Relaxed structures: amorphous Ge12S59Se29

A learned potential made each cell by melting and quenching, and DFT then relaxed it at 0 K.

A cell of the glass, with its volume free (Ge12S59Se29), relaxed in r2SCAN+rVV10:
100
Lattice="14.2579 0 0 0 14.2579 0 0 0 14.2579" pbc="T T T"
S 6.207 6.095 0.016
Se 4.322 4.962 0.126
S 3.124 8.061 0.076
S 12.931 1.031 0.54
Ge 6.401 13.459 0.549
S 11.885 10.61 0.719
S 4.611 10.818 0.898
Se 7.716 11.533 0.868
S 9.583 12.862 0.91
Ge 0.039 2.721 1.039
Se 0.233 12.771 0.985
S 11.327 5.707 1.139
S 2.122 2.227 1.723
S 10.834 11.779 2.065
S 6.357 0.473 2.412
Se 1.688 11.759 2.516
S 0.85 9.733 2.747
S 13.66 3.814 2.899
S 8.061 5.388 2.88
Ge 10.137 6.241 2.978
S 10.113 8.459 3.141
S 2.226 5.744 3.241
Se 9.751 2.341 3.348
Ge 1.568 3.606 3.412
S 4.297 5.746 3.424
Se 5.159 9.042 3.445
Se 4.536 14.089 3.46
S 13.762 9.906 4.272
S 3.926 10.607 4.405
Ge 8.247 3.808 4.471
S 9.026 13.238 4.579
S 12.507 0.323 4.677
S 11.203 5.306 4.744
S 1.702 0.681 4.808
S 6.266 2.805 4.853
Se 4.931 7.172 4.938
Ge 10.339 0.739 4.998
Se 5.064 12.405 5.051
S 2.281 2.656 5.304
Ge 10.21 8.607 5.368
Se 7.425 10.31 5.493
Se 0.302 8.616 5.91
Se 11.75 6.967 6.117
S 8.163 8.332 6.2
S 11.05 10.511 6.175
S 5.585 4.087 6.327
Ge 9.173 11.755 6.258
Se 8.786 4.902 6.538
S 1.203 14.057 6.557
Ge 13.298 0.441 6.775
S 9.919 1.692 6.944
Se 1.984 9.761 7.014
S 7.083 4.021 7.691
Se 13.166 2.579 7.825
Se 0.48 5.973 8.08
S 8.7 12.668 8.246
Se 12.305 13.074 8.183
Ge 10.259 0.001 8.363
Se 2.8 6.295 8.461
S 0.752 10.827 8.592
Se 7.44 9.508 9.014
S 5.358 0.755 9.101
S 3.428 4.313 9.081
S 2.263 11.853 9.442
Se 0.521 2.108 9.473
S 13.522 7.154 9.506
S 8.854 8.155 10.059
S 4.401 9.338 10.247
Se 10.018 1.257 10.345
S 6.142 2.269 10.262
S 4.763 13.707 10.521
S 6.218 10.355 10.633
S 10.425 9.349 10.658
S 12.06 4.54 10.826
S 2.999 10.584 10.947
Se 8.698 4.896 10.956
S 6.545 5.474 11.048
S 13.699 1.207 11.158
S 3.124 4.386 11.156
S 13.248 6.2 11.265
Se 3.073 0.609 11.427
Ge 4.395 2.6 11.677
S 9.883 13.734 11.67
S 7.889 13.44 11.817
Ge 12.931 3.03 12.252
S 9.752 10.352 12.295
S 6.338 6.972 12.419
S 14.147 10.724 12.397
S 1.748 7.897 12.82
Se 9.013 3.935 13.059
S 7.285 0.569 13.24
S 1.067 12.154 13.272
S 0.072 8.938 13.393
S 0.238 4.046 13.495
Se 11.294 2.281 13.822
Se 9.936 6.091 13.774
S 4.698 9.298 13.817
Se 5.141 2.815 13.908
Se 4.255 12.744 14.08
Se 10.358 9.249 14.151

A cell of the glass, with its volume free (Ge12S59Se29), relaxed in r2SCAN+rVV10:
100
Lattice="14.1485 0 0 0 14.1485 0 0 0 14.1485" pbc="T T T"
Se 4.448 7.572 0.163
S 10.283 9.26 0.312
S 9.85 1.108 0.619
Se 0.44 4.689 0.791
S 5.762 12.526 0.774
S 5.026 5.538 0.853
Ge 7.224 5.896 1.006
S 9.595 13.247 1.32
Se 1.547 0.193 1.713
S 11.489 12.669 1.669
S 7.603 7.908 1.885
S 1.349 8.604 2.095
Ge 3.596 8.394 2.249
S 11.035 9.146 2.201
S 6.567 13.496 2.391
S 8.285 4.599 2.496
S 1.646 4.612 2.627
Se 11.185 7.005 2.757
S 4.347 1.95 3.021
S 4.424 10.32 3.048
S 1.386 12.559 3.11
Ge 8.855 6.651 3.255
Se 11.395 3.663 3.506
Se 4.904 14.05 3.723
Ge 11.897 12.905 3.928
S 0.736 3.342 3.957
S 4.169 7.072 3.967
S 13.241 0.585 4.073
Se 5.549 3.376 4.129
S 9.401 0.908 4.272
S 13.205 4.339 4.599
S 12.968 11.075 4.732
Ge 4.935 9.001 4.784
Se 2.053 13.299 5.001
S 10.118 2.632 5.069
Se 7.296 9.233 5.099
S 10.112 13.347 5.215
Se 7.937 7.018 5.467
S 0.11 0.255 5.754
S 1.971 9.753 5.763
Se 10.483 8.98 6.021
S 4.41 3.196 6.083
Se 1.177 6.2 6.224
S 11.682 7.08 6.406
S 11.876 10.637 6.425
S 3.817 9.654 6.649
Se 0.516 8.374 6.707
S 6.348 12.371 6.671
S 12.695 2.52 7.539
Se 5.873 3.964 7.502
S 10.605 5.82 7.597
S 5.276 6.088 7.816
S 1.872 3.532 8.031
S 3.549 0.525 8.226
S 7.292 1.095 8.324
Ge 5.608 13.751 8.287
S 1.618 5.528 8.352
Ge 6.994 11.252 8.523
S 9.184 11.671 8.588
Se 6.301 9.014 8.729
Se 12.422 13.388 8.806
Se 11.068 2.561 8.929
Se 0.302 2.313 8.96
S 10.612 0.306 9.116
S 8.293 8.187 9.2
S 10.756 6.288 9.548
Se 12.152 9.664 9.606
Se 4.199 6.165 9.746
S 5.744 12.366 10.022
Se 1.442 12.25 10.085
S 8.017 3.935 10.26
Se 12.722 5.378 10.274
Ge 10.074 10.572 10.313
Se 2.876 14.131 10.257
Ge 7.075 1.914 10.383
S 4.927 2.403 10.827
Se 13.61 13.04 10.926
S 1.269 8.636 10.955
S 8.707 8.953 11.051
S 5.77 6.767 11.222
Se 3.332 9.217 11.341
S 12.188 8.529 11.488
Ge 6.774 4.9 11.849
S 7.948 0.497 11.87
S 12.368 1.859 12.126
S 10.65 11.766 12.144
S 12.162 5.113 12.364
S 5.309 3.34 12.622
S 11.06 3.381 12.557
Se 0.937 7.272 12.688
Ge 11.865 10.093 13.067
S 8.336 5.639 13.243
S 3.042 10.237 13.335
Se 1.09 2.799 13.674
S 13.46 1.48 13.802
Se 4.619 14.029 13.777
Se 7.951 1.571 13.879
S 13.756 10.815 14.048
Ge 1.164 9.17 14.093
S 2.497 13.466 14.088

A cell of the glass, with its volume free (Ge12S59Se29), relaxed in r2SCAN+rVV10:
100
Lattice="14.289 0 0 0 14.289 0 0 0 14.289" pbc="T T T"
Se 13.532 2.983 0.088
Se 0.699 4.833 0.133
Se 6.868 6.263 0.101
S 13.9 8.303 0.05
S 9.622 12.113 0.092
Se 11.816 12.491 0.141
S 3.603 9.042 0.391
S 6.813 2.036 0.461
S 11.716 4.061 0.727
S 3.156 7.099 0.682
Se 10.614 8.833 0.716
Ge 4.802 3.019 0.795
Se 3.17 1.369 1.197
S 5.717 12.755 1.251
Ge 5.083 6.328 1.651
Se 8.544 6.223 1.757
S 8.874 8.364 2.039
S 11.906 13.695 2.024
S 7.452 1.168 2.198
S 1.37 12.985 2.466
S 4.601 4.338 2.584
Se 12.373 6.689 2.651
S 13.682 9.927 2.798
S 6.024 14.05 2.776
S 1.397 9.469 3.126
S 5.54 7.803 3.256
S 11.441 12.34 3.464
S 13.661 5.215 3.598
S 0.695 0.216 3.684
S 9.372 12.453 3.78
S 12.615 8.605 3.882
Ge 1.955 11.438 4.006
S 4.185 11.523 4.212
S 3.805 7.255 4.302
S 2.289 0.782 4.831
Se 12.204 4.326 5.089
Se 9.161 1.196 5.272
Se 5.596 1.58 5.39
Se 9.167 6.355 5.386
S 9.194 13.226 5.628
Se 2.215 4.582 5.67
S 13.605 2.868 5.944
S 0.815 11.838 5.884
S 7.339 5.622 6.379
Se 4.349 7.702 6.382
Ge 4.289 11.123 6.408
S 7.575 1.894 6.505
S 11.837 10.546 6.494
Ge 1.959 13.643 6.563
S 9.847 10.073 6.85
S 3.989 4.211 6.913
S 2.968 9.364 6.857
S 6.391 10.607 6.967
S 4.353 2.198 7.074
S 0.57 3.973 7.094
S 12.271 7.449 7.08
Ge 10.044 7.822 7.087
S 3.814 12.964 7.598
S 12.779 9.326 7.814
S 0.69 0.465 8.049
S 10.151 3.853 7.975
Ge 8.352 5.137 8.337
S 10.38 0.239 8.689
S 13.972 13.189 8.919
Se 9.008 7.281 9.137
Se 6.035 10.271 9.139
Se 5.435 8.024 9.42
Ge 9.848 2.258 9.512
S 3.157 8.04 9.718
S 2.357 4.78 9.878
S 7.682 2.186 10.147
Se 7.135 4.331 10.204
S 10.005 10.329 10.3
S 2.003 11.054 10.447
Se 0.56 3.906 10.616
Ge 10.577 13.626 10.732
S 11.558 11.591 10.806
S 4.429 13.853 10.773
Se 13.566 6.853 10.927
Se 0.555 12.755 10.866
Se 11.491 2.833 11.096
Se 2.984 6.505 11.24
S 13.453 9.066 11.18
Se 8.334 13.322 11.446
Ge 3.618 11.977 11.672
S 3.459 2.442 11.812
S 8.889 9.803 11.914
S 1.542 2.256 12.076
Se 11.783 0.753 12.224
S 5.525 0.064 12.447
Se 5.54 10.716 12.411
Se 0.703 9.374 12.71
S 4.616 8.795 12.817
Se 9.908 8.089 12.899
Se 4.448 4.124 13.003
Ge 13.527 6.351 13.286
S 11.483 5.364 13.459
S 2.579 12.581 13.58
S 8.7 13.727 13.609
Ge 4.22 13.92 14.268

A cell of the glass, with its volume free (Ge12S59Se29), relaxed in r2SCAN+rVV10:
100
Lattice="14.337 0 0 0 14.337 0 0 0 14.337" pbc="T T T"
S 14.251 3.157 0.439
S 1.564 11.14 0.42
Ge 2.291 7.891 0.577
S 13.241 1.445 0.767
S 11.419 11.709 0.848
Se 9.851 0.399 0.942
S 9.125 2.484 1.191
Se 11.972 8.063 1.312
Se 0.726 9.425 1.549
S 3.151 11.856 1.523
S 3.577 2.192 1.654
S 10.673 3.675 1.772
S 10.168 7.002 2.016
Se 6.104 10.049 1.993
Se 3.789 7.22 2.328
S 7.075 8.072 2.299
Se 12.934 11.928 2.518
S 2.393 13.36 2.637
S 6.624 14.207 2.648
S 13.987 0.878 2.676
Se 4.462 3.846 2.779
Ge 8.811 13.923 2.919
S 2.873 5.372 3.096
S 8.929 8.167 3.17
S 9.23 11.734 3.197
S 12.587 13.974 3.358
S 10.608 4.107 3.807
S 13.507 6.201 4.217
Se 13.985 4.113 4.4
S 1.684 12.634 4.445
S 9.538 0.77 4.708
Ge 6.278 0.334 4.805
S 11.991 3.048 4.799
Se 11.934 9.825 4.78
S 4.149 0.906 5.02
Ge 10.065 11.23 5.223
Se 5.166 11.642 5.204
Se 7.827 2.057 5.306
Ge 3.454 13.225 5.724
S 7.507 5.48 5.813
Se 5.364 5.97 5.78
Se 5.354 8.305 5.798
S 13.37 7.064 6.121
S 6.749 12.902 6.093
Se 11.373 7.946 6.216
Se 8.595 9.739 6.432
S 0.624 1.247 6.467
Se 10.455 13.012 6.757
S 13.574 14.246 7.02
Se 14.329 12.196 7.477
S 10.066 4.333 7.562
Se 1.822 8.614 7.765
S 3.045 13.391 7.94
Ge 8.082 5.3 7.986
S 3.174 2.523 8.066
Se 5.405 8.699 8.126
S 1.259 2.123 8.323
S 10.726 11.448 8.345
S 8.817 10.785 8.413
Se 4.388 0.618 8.582
S 3.52 9.763 8.557
Se 9.159 1.067 8.794
S 1.656 6.699 8.832
Se 8.656 7.404 8.985
Se 6.352 4.126 9.086
Ge 10.197 3.096 9.393
S 12.418 2.919 9.596
Se 14.315 12.324 9.935
S 11.768 14.209 10.612
S 9.744 0.069 10.716
S 0.794 7.044 10.668
S 7.429 7.346 10.79
S 1.456 11.137 10.853
Se 6.157 1.422 11.243
S 12.53 1.671 11.238
Ge 7.29 3.534 11.217
S 3.149 4.324 11.211
S 1.377 3.305 11.362
S 9.491 3.879 11.365
S 2.387 0.07 11.457
Se 3.276 12.478 11.594
Ge 2.441 6.305 11.996
S 11.092 6.793 12.054
S 4.301 7.488 12.28
Ge 8.925 7.205 12.477
S 12.931 9.998 12.69
S 7.511 13.245 12.788
S 6.381 4.723 12.888
S 1.066 0.206 13.117
Se 3.28 9.249 13.21
S 12.182 11.837 13.319
Se 6.146 0.663 13.431
Ge 1.549 2.373 13.417
Ge 11.339 8.573 13.405
S 9.222 9.242 13.397
S 1.306 6.137 13.937
S 3.679 2.779 14.01
Se 8.048 5.581 14.023
S 6.28 10.667 14.247
S 7.869 12.082 14.332

A cell of the glass, with its volume free (Ge12S59Se29), relaxed in r2SCAN+rVV10:
100
Lattice="14.2117 0 0 0 14.2117 0 0 0 14.2117" pbc="T T T"
Se 8.99 3.742 0.123
S 8.179 13.718 0.281
S 12.217 0.437 0.445
Se 12.662 8.707 0.575
S 5.511 5.777 0.682
S 6.232 14.03 0.65
Ge 5.713 3.57 0.84
S 2.322 10.284 1.118
S 1.146 0.714 1.683
S 7.663 2.883 1.66
S 0.621 11.255 1.727
Ge 9.437 7.898 1.767
S 10.975 9.536 1.76
S 8.976 12.533 1.766
Ge 1.35 4.013 2.099
S 0.073 5.854 2.133
S 7.635 9.098 2.337
S 4.363 2.617 2.354
Se 12.354 13.542 2.413
S 4.109 7.944 2.734
S 0.331 2.113 2.85
S 9.827 5.983 2.905
S 2.67 13.877 2.917
Ge 3.429 10.047 3.09
Se 10.145 13.875 3.084
S 5.141 11.448 3.232
Se 3.389 4.376 3.272
Se 0.049 10.049 3.474
Ge 6.167 7.943 3.598
S 6.691 5.793 3.915
S 7.021 13.799 4.418
S 8.625 6.13 4.551
S 2.732 0.558 4.654
Se 12.927 4.395 4.784
Se 1.911 10.644 4.81
S 12.697 6.623 5.03
S 7.92 12.109 5.11
S 1.773 7.074 5.171
Se 11.471 9.963 5.219
Ge 5.976 10.986 5.25
S 6.104 8.809 5.661
Se 0.754 14.085 5.67
Se 6.519 0.879 6.213
S 14.191 7.27 6.236
Se 9.47 9.285 6.341
Se 3.033 5.947 6.543
Se 9.884 0.408 6.604
Se 12.358 3.306 6.753
Se 12.918 10.564 6.951
S 4.758 11.719 7.001
Se 12.169 14.129 7.077
S 6.412 4.698 7.351
S 8.137 3.631 7.619
Se 10.776 6.128 7.643
Ge 6.056 13.364 7.784
Se 1.259 0.024 7.91
S 3.761 7.595 7.905
S 0.051 3.579 7.954
S 10.107 8.235 8.119
S 11.948 12.163 8.07
Se 3.71 2.696 8.175
S 2.109 8.566 8.495
S 9.062 0.034 8.622
S 8.021 12.505 8.561
S 2.026 12.218 8.661
S 5.056 4.36 8.843
Se 9.505 4.706 9.002
S 5.579 0.185 9.733
S 0.96 7.335 9.698
S 3.815 1.199 9.774
S 13.601 4.152 9.783
S 0.668 11.466 9.96
Se 11.758 1.239 10.195
S 10.469 11.083 10.833
S 8.395 2.229 10.868
S 13.51 2.408 10.877
Se 11.795 7.815 10.913
S 12.15 9.993 11.113
Se 7.12 5.729 11.371
S 3.705 8.965 11.429
S 3.409 5.399 11.648
Ge 2.217 7.282 11.551
Se 10.103 1.207 11.868
S 6.201 11.79 12.149
Se 1.307 11.891 12.063
Ge 7.558 3.612 12.411
S 0.33 13.776 12.547
Se 7.708 10.2 12.646
Ge 5.211 6.206 12.711
S 9.618 11.294 12.696
S 5.559 2.776 12.974
S 4.794 8.41 13.083
Ge 11.546 7.291 13.211
S 12.547 13.375 13.153
S 12.391 5.178 13.264
S 1.029 7.564 13.435
Se 9.243 7.291 13.696
Se 5.161 12.2 14.011
S 1.53 3.794 14.082
Ge 0.199 5.595 14.126

A cell of the glass, with its volume free (Ge12S59Se29), relaxed in r2SCAN+rVV10:
100
Lattice="14.2291 0 0 0 14.2291 0 0 0 14.2291" pbc="T T T"
S 6.705 13.823 0.101
S 4.245 8.904 0.193
Se 8.36 8.271 0.393
Ge 12.382 11.377 0.389
S 9.914 2.856 0.633
S 13.537 2.94 0.586
S 4.016 6.844 0.559
Se 4.363 2.538 0.779
S 0.892 4.139 0.964
Ge 7.357 6.238 1.14
Se 0.096 6.197 1.51
Se 2.389 13.411 1.45
Se 2.442 1.518 1.667
Ge 9.995 11.924 1.995
S 5.848 13.785 1.972
Se 4.282 9.959 2.055
S 10.776 6.01 2.162
Se 5.272 6.389 2.283
Se 1.9 10.248 2.559
S 12.023 11.234 2.617
S 9.551 14.006 2.682
Se 8.788 5.242 2.783
S 11.026 7.882 2.853
S 8.186 10.948 2.873
S 1.598 6.65 3.018
Ge 7.58 13.1 3.211
S 1.88 11.782 4.124
S 13.9 0.122 4.616
S 12.156 7.496 4.632
Se 13.932 8.711 4.633
S 5.291 2.122 4.728
S 1.177 5.684 4.82
Se 12.114 3.383 4.865
S 2.671 4.3 5.009
S 8.698 2.644 5.235
Se 1.648 0.899 5.286
S 7.181 13.682 5.342
S 5.279 0.181 5.438
S 6.305 5.357 5.455
S 5.249 10.435 5.462
S 3.607 7.684 5.637
S 5.563 8.492 5.78
S 1.615 10.847 5.945
Ge 12.66 1.358 6.021
Ge 6.724 3.241 6.074
Ge 4.183 5.569 6.127
Ge 10.264 3.878 6.233
S 9.582 5.993 6.152
Se 13.674 10.578 6.205
Se 10.864 14.133 6.582
Se 10.489 9.404 6.841
Se 4.755 11.537 7.348
S 1.403 0.509 7.423
S 13.02 6.455 7.596
Ge 10.88 7.142 7.571
Se 14.006 1.939 7.923
S 6.775 12.165 8.077
S 10.789 3.322 8.348
Ge 10.067 1.209 8.399
Se 6.731 2.876 8.427
S 1.967 4.45 8.407
S 7.822 0.967 8.513
Se 4.148 5.089 8.455
Se 10.419 10.484 8.931
S 6.858 6.686 9.03
Se 13.495 7.828 9.276
Se 2.575 8.558 9.397
S 8.522 5.712 9.557
S 10.143 6.993 9.698
Se 4.815 9.229 9.667
S 8.492 9.844 9.804
S 7.285 11.507 9.925
S 10.93 0.197 10.218
S 3.905 1.548 10.241
Se 1.556 3.952 10.474
Se 5.87 7.557 10.902
Se 3.976 12.389 10.857
S 2.807 0.039 11.026
S 13.317 6.538 11.072
S 0.628 10.892 11.213
S 8.731 2.897 11.401
S 1.88 9.294 11.395
Ge 10.632 1.782 11.747
S 5.038 2.44 11.72
S 12.272 3.354 11.707
Se 1.104 5.954 11.657
S 12.999 10.129 11.72
S 9.074 7.44 12.686
S 13.716 2.427 12.822
S 4.449 11.775 12.934
S 3.777 3.381 13.049
S 10.377 5.923 13.008
Ge 8.986 4.131 13.237
S 6.421 12.005 13.438
S 6.931 4.897 13.622
S 13.17 9.499 13.666
S 1.371 12.893 13.803
Se 10.328 0.879 13.899
Se 13.454 13.387 13.921
S 10.226 11.679 14.013
